Relaxed structures: P63/mmc Ti3AlC2(0001) on Fm-3m ScS(100)

5 cells of Ti3AlC2(0001) on 3 of ScS(100), with [1-100] along [001]; the film is strained by +1.8% and −2.0% in the plane and +0.2% along its normal. The learned potential PET-MAD placed the film on the substrate, for up to three pairs of terminations. DFT then relaxed up to 6 Å on each side of the interface, with the rest of the substrate held and the rest of the film rigid, and the same atoms of each slab alone.

The strained slab of P63/mmc Ti3AlC2(0001) alone (10 Al, 20 C and 30 Ti atoms), relaxed in r2SCAN+rVV10:
60
Lattice="3.6805 3.6805 0 -7.3609 3.6805 0 0 0 30.24" pbc="T T F"
Ti -3.845 2.195 7.004
Ti -0.9 2.931 7.004
Ti 2.044 3.667 7.003
Ti -6.053 4.403 7.004
Ti -3.109 5.139 7.004
C -0.404 1.218 8.022
C -2.613 3.426 8.022
C 0.332 4.162 8.022
C -4.821 5.634 8.022
C -1.877 6.37 8.022
Ti -2.121 1.708 9.351
Ti 0.824 2.444 9.351
Ti -4.329 3.916 9.351
Ti -1.385 4.652 9.351
Ti -3.593 6.861 9.351
C -3.836 2.2 10.63
C -0.892 2.936 10.63
C 2.053 3.672 10.63
C -6.044 4.408 10.63
C -3.1 5.144 10.63
Ti -0.397 1.223 11.702
Ti -2.605 3.432 11.702
Ti 0.339 4.168 11.702
Ti -4.813 5.64 11.702
Ti -1.869 6.376 11.702
Al -2.106 1.72 13.987
Al 0.838 2.457 13.987
Al -4.315 3.929 13.987
Al -1.37 4.665 13.987
Al -3.579 6.873 13.987
Ti -0.395 1.225 16.272
Ti -2.603 3.433 16.272
Ti 0.341 4.169 16.272
Ti -4.812 5.641 16.272
Ti -1.867 6.377 16.272
C -3.836 2.2 17.352
C -0.891 2.936 17.352
C 2.053 3.672 17.352
C -6.044 4.409 17.352
C -3.1 5.145 17.352
Ti -2.121 1.71 18.643
Ti 0.824 2.446 18.643
Ti -4.329 3.918 18.643
Ti -1.385 4.654 18.643
Ti -3.593 6.862 18.643
C -0.403 1.217 19.926
C -2.611 3.425 19.926
C 0.333 4.161 19.926
C -4.819 5.633 19.926
C -1.875 6.369 19.926
Ti -3.843 2.195 21.013
Ti -0.899 2.931 21.013
Ti 2.046 3.668 21.013
Ti -6.052 4.404 21.013
Ti -3.107 5.14 21.013
Al -2.14 1.686 23.255
Al 0.805 2.422 23.255
Al -4.348 3.894 23.255
Al -1.404 4.63 23.255
Al -3.612 6.839 23.255

The interface (10 Al, 20 C, 15 S, 15 Sc and 30 Ti atoms), relaxed in r2SCAN+rVV10:
90
Lattice="3.6805 3.6805 0 -7.3609 3.6805 0 0 0 43.2" pbc="T T F"
S -1.841 1.835 6.721
S -5.521 5.516 6.721
S -1.84 5.516 6.721
Sc -3.681 3.675 7.027
Sc 0 3.675 7.027
Sc -3.681 7.355 7.027
Sc -1.839 1.836 9.406
Sc -5.52 5.517 9.406
Sc -1.839 5.517 9.406
S -3.682 3.676 9.489
S -0.001 3.676 9.489
S -3.682 7.356 9.489
Sc 0 0 12.032
S -1.84 1.84 12.032
S 1.84 1.84 12.032
Sc -3.681 3.68 12.032
Sc 0 3.681 12.032
S -1.84 5.521 12.032
S -0.002 0.01 14.674
Sc -1.823 1.867 14.681
S -3.681 3.685 14.671
S 0.013 3.706 14.675
Sc -5.516 5.521 14.679
Sc -1.851 5.533 14.691
S 1.808 1.832 17.199
S -1.792 1.914 17.197
S -1.882 5.492 17.222
Sc -3.749 3.637 17.413
Sc 3.634 3.659 17.42
Sc 0.078 3.773 17.452
Al -3.754 1.938 20.13
Al 1.992 3.574 20.12
Al -0.823 2.786 20.189
Al -6.142 4.16 20.151
Al -3.149 4.818 20.169
Ti -2.144 1.483 22.42
Ti 0.81 2.206 22.426
Ti -4.371 3.675 22.439
Ti -1.418 4.431 22.426
Ti -3.629 6.615 22.432
C -0.435 0.979 23.505
C -2.647 3.19 23.507
C 0.302 3.927 23.507
C -4.854 5.391 23.513
C -1.917 6.131 23.513
Ti -3.871 1.959 24.796
Ti -0.927 2.699 24.792
Ti 2.014 3.436 24.795
Ti -6.086 4.167 24.797
Ti -3.14 4.902 24.798
C -2.158 1.47 26.087
C 0.786 2.206 26.087
C -4.366 3.678 26.087
C -1.422 4.414 26.087
C -3.63 6.622 26.087
Ti -0.445 0.975 27.166
Ti -2.653 3.183 27.166
Ti 0.291 3.92 27.166
Ti -4.862 5.392 27.166
Ti -1.917 6.128 27.166
Al -3.884 1.951 29.452
Al -0.94 2.687 29.452
Al 2.005 3.423 29.452
Al -6.093 4.159 29.452
Al -3.148 4.896 29.452
Ti -0.446 0.974 31.738
Ti -2.654 3.183 31.738
Ti 0.291 3.919 31.738
Ti -4.862 5.391 31.738
Ti -1.918 6.127 31.738
C -2.157 1.471 32.811
C 0.788 2.207 32.811
C -4.365 3.679 32.811
C -1.421 4.415 32.811
C -3.629 6.623 32.811
Ti -3.874 1.964 34.091
Ti -0.93 2.7 34.091
Ti 2.015 3.437 34.091
Ti -6.082 4.173 34.091
Ti -3.138 4.909 34.091
C -0.437 0.983 35.41
C -2.645 3.192 35.41
C 0.299 3.928 35.41
C -4.853 5.4 35.41
C -1.909 6.136 35.41
Ti -2.147 1.481 36.454
Ti 0.798 2.217 36.454
Ti -4.355 3.689 36.454
Ti -1.411 4.425 36.454
Ti -3.619 6.634 36.454

The strained slab of P63/mmc Ti3AlC2(0001) alone (10 Al, 20 C and 30 Ti atoms), relaxed in r2SCAN+rVV10:
60
Lattice="3.6805 3.6805 0 -7.3609 3.6805 0 0 0 30.24" pbc="T T F"
Al -3.835 2.011 6.985
Al -0.892 2.747 6.985
Al 2.053 3.484 6.985
Al -6.043 4.218 6.985
Al -3.1 4.955 6.985
Ti -2.143 1.499 9.225
Ti 0.801 2.236 9.225
Ti -4.351 3.708 9.225
Ti -1.407 4.444 9.225
Ti -3.615 6.652 9.225
C -0.429 1.004 10.312
C -2.637 3.212 10.312
C 0.307 3.948 10.312
C -4.846 5.421 10.312
C -1.901 6.157 10.312
Ti -3.864 1.987 11.595
Ti -0.92 2.722 11.596
Ti 2.024 3.459 11.595
Ti -6.073 4.194 11.595
Ti -3.128 4.931 11.595
C -2.148 1.493 12.887
C 0.796 2.229 12.887
C -4.356 3.701 12.887
C -1.412 4.437 12.887
C -3.62 6.646 12.887
Ti -0.435 0.999 13.966
Ti -2.643 3.207 13.966
Ti 0.301 3.943 13.966
Ti -4.852 5.415 13.966
Ti -1.907 6.151 13.966
Al -3.874 1.974 16.253
Al -0.93 2.711 16.253
Al 2.015 3.447 16.253
Al -6.083 4.183 16.253
Al -3.138 4.919 16.253
Ti -0.436 0.998 18.538
Ti -2.644 3.206 18.538
Ti 0.301 3.942 18.538
Ti -4.852 5.414 18.538
Ti -1.908 6.15 18.538
C -2.147 1.494 19.612
C 0.798 2.23 19.612
C -4.355 3.702 19.612
C -1.411 4.439 19.612
C -3.619 6.647 19.612
Ti -3.864 1.988 20.892
Ti -0.92 2.724 20.892
Ti 2.025 3.46 20.892
Ti -6.072 4.196 20.892
Ti -3.128 4.932 20.892
C -0.427 1.006 22.211
C -2.635 3.215 22.211
C 0.309 3.951 22.211
C -4.843 5.423 22.211
C -1.899 6.159 22.211
Ti -2.137 1.504 23.255
Ti 0.808 2.24 23.255
Ti -4.345 3.713 23.255
Ti -1.401 4.449 23.255
Ti -3.609 6.657 23.255
